Relaxed crystal structures

Bi4SeS2 (R-3m), relaxed in r2SCAN+D4:
{"group": "R-3m", "cell": {"a": 4.206, "c": 40.346}, "sites": [["Bi", "6c", 0, 0, 0.1449], ["Bi", "6c", 0, 0, 0.2866], ["Se", "3a", 0, 0, 0], ["S", "6c", 0, 0, 0.4135]]}

Sb4TeS2 (R-3m), relaxed in r2SCAN+D4:
{"group": "R-3m", "cell": {"a": 4.122, "c": 40.334}, "sites": [["Sb", "6c", 0, 0, 0.147], ["Sb", "6c", 0, 0, 0.2826], ["Te", "3a", 0, 0, 0], ["S", "6c", 0, 0, 0.4167]]}

Sb4SeS2 (R-3m), relaxed in r2SCAN+D4:
{"group": "R-3m", "cell": {"a": 4.055, "c": 40.185}, "sites": [["Sb", "6c", 0, 0, 0.1466], ["Sb", "6c", 0, 0, 0.2871], ["Se", "3a", 0, 0, 0], ["S", "6c", 0, 0, 0.4133]]}

Bi4TeS2 (R-3m), relaxed in r2SCAN+D4:
{"group": "R-3m", "cell": {"a": 4.282, "c": 40.462}, "sites": [["Bi", "6c", 0, 0, 0.1456], ["Bi", "6c", 0, 0, 0.2818], ["Te", "3a", 0, 0, 0], ["S", "6c", 0, 0, 0.4169]]}

As4SeS2 (R-3m), relaxed in r2SCAN+D4:
{"group": "R-3m", "cell": {"a": 3.662, "c": 39.842}, "sites": [["As", "6c", 0, 0, 0.1499], ["As", "6c", 0, 0, 0.2885], ["Se", "3a", 0, 0, 0], ["S", "6c", 0, 0, 0.4117]]}
